Relaxed structures: ZnSe/MgS0.9375Te0.0625 on GaAs(110)

Each layer is strained to the substrate's lattice, and an alloy is one quasirandom cell.

A superlattice of the two layers (Mg32S30Se32Te2Zn32), relaxed in r2SCAN:
128
Lattice="7.9917 0 0 0 11.302 0 0 0 32.23" pbc="T T T"
Zn 0.01 0.09 0.931
Zn 3.984 0.09 0.931
Se 1.997 4.299 1.039
Se 5.993 4.311 0.979
Zn 0.018 5.71 0.968
Zn 3.977 5.71 0.967
Se 1.997 9.959 0.956
Se 5.993 9.981 1.029
Se 3.998 1.476 2.965
Se 7.989 1.476 2.965
Zn 1.997 2.882 3.024
Zn 5.993 2.901 2.981
Se 3.999 7.143 2.964
Se 7.987 7.143 2.964
Zn 1.997 8.562 2.973
Zn 5.993 8.574 3.024
Zn 0.002 0.071 4.976
Zn 3.992 0.071 4.976
Se 1.997 4.311 5.002
Se 5.993 4.306 4.986
Zn 3.997 5.724 4.971
Zn 7.99 5.724 4.971
Se 1.997 9.956 4.986
Se 5.993 9.966 5.018
Se 0.001 1.479 6.984
Se 3.994 1.479 6.984
Zn 1.998 2.894 6.999
Zn 5.994 2.894 6.993
Se 0 7.127 6.984
Se 3.996 7.127 6.984
Zn 1.998 8.543 6.993
Zn 5.994 8.539 7.003
Zn 0.002 0.068 8.99
Zn 3.994 0.068 8.99
Se 1.998 4.303 9.002
Se 5.994 4.301 9.002
Zn 0.001 5.716 8.989
Zn 3.996 5.716 8.989
Se 1.998 9.951 9.003
Se 5.994 9.957 8.998
Se 0.002 1.482 10.991
Se 3.995 1.482 10.991
Zn 1.999 2.896 11.008
Zn 5.995 2.896 11.016
Se 0.001 7.13 10.989
Se 3.996 7.13 10.989
Zn 1.999 8.545 11.017
Zn 5.995 8.542 10.996
Zn 0.003 0.072 12.986
Zn 3.995 0.072 12.986
Se 1.999 4.304 13.012
Se 5.995 4.302 13.028
Zn 0.001 5.724 12.987
Zn 3.996 5.723 12.987
Se 1.999 9.953 13.028
Se 5.995 9.963 12.986
Se 4 1.462 14.999
Se 7.99 1.462 14.999
Zn 1.999 2.871 15.002
Zn 5.995 2.887 15.041
Se 3.999 7.137 14.988
Se 7.99 7.137 14.988
Zn 5.995 8.563 14.986
Zn 1.999 8.555 15.052
S 1.998 4.165 16.95
S 5.994 9.834 16.945
S 5.994 4.17 17.006
Mg 0.013 5.549 16.996
Mg 3.984 5.549 16.996
S 1.998 9.821 17.035
Mg 0.006 11.232 17.06
Mg 3.991 11.232 17.06
Mg 5.994 8.226 18.778
S 0.028 1.406 19.017
S 3.968 1.406 19.017
Mg 1.998 2.83 18.984
Mg 5.994 2.775 19.028
S 0.04 6.917 19.007
S 3.956 6.917 19.007
Mg 1.998 8.396 19.031
S 1.998 4.165 21.044
Te 5.994 9.784 20.989
Mg 0.154 0.089 21.063
Mg 3.842 0.089 21.063
S 5.994 4.162 21.055
Mg 3.998 5.579 21.06
Mg 7.989 5.579 21.06
S 1.998 9.81 21.052
S 0.021 1.386 23.12
S 3.974 1.386 23.12
Mg 1.998 2.807 23.085
Mg 5.994 2.771 23.075
S 0.037 6.935 23.105
S 3.958 6.935 23.105
Mg 1.998 8.416 23.078
Mg 5.994 8.266 23.217
S 1.998 4.156 25.096
S 5.994 4.162 25.095
Mg 0.019 5.542 25.105
Mg 3.977 5.542 25.105
S 1.998 9.814 25.094
S 5.994 9.814 25.093
Mg 0.005 11.238 25.109
Mg 3.99 11.238 25.109
Mg 5.994 8.261 26.965
S 0.021 1.386 27.098
S 3.975 1.386 27.098
Mg 1.998 2.805 27.105
Mg 5.993 2.771 27.114
S 0.037 6.932 27.106
S 3.958 6.932 27.106
Mg 1.998 8.413 27.106
S 1.998 4.168 29.14
S 5.993 4.165 29.13
S 1.998 9.819 29.12
Mg 0.152 0.088 29.165
Mg 3.844 0.088 29.165
Mg 3.998 5.579 29.16
Mg 7.989 5.579 29.16
Te 5.993 9.787 29.181
Mg 5.993 2.777 31.148
Mg 1.997 8.418 31.135
S 0.027 1.415 31.216
S 3.968 1.414 31.216
Mg 1.997 2.836 31.192
S 0.044 6.941 31.209
S 3.951 6.941 31.209
Mg 5.993 8.238 31.394
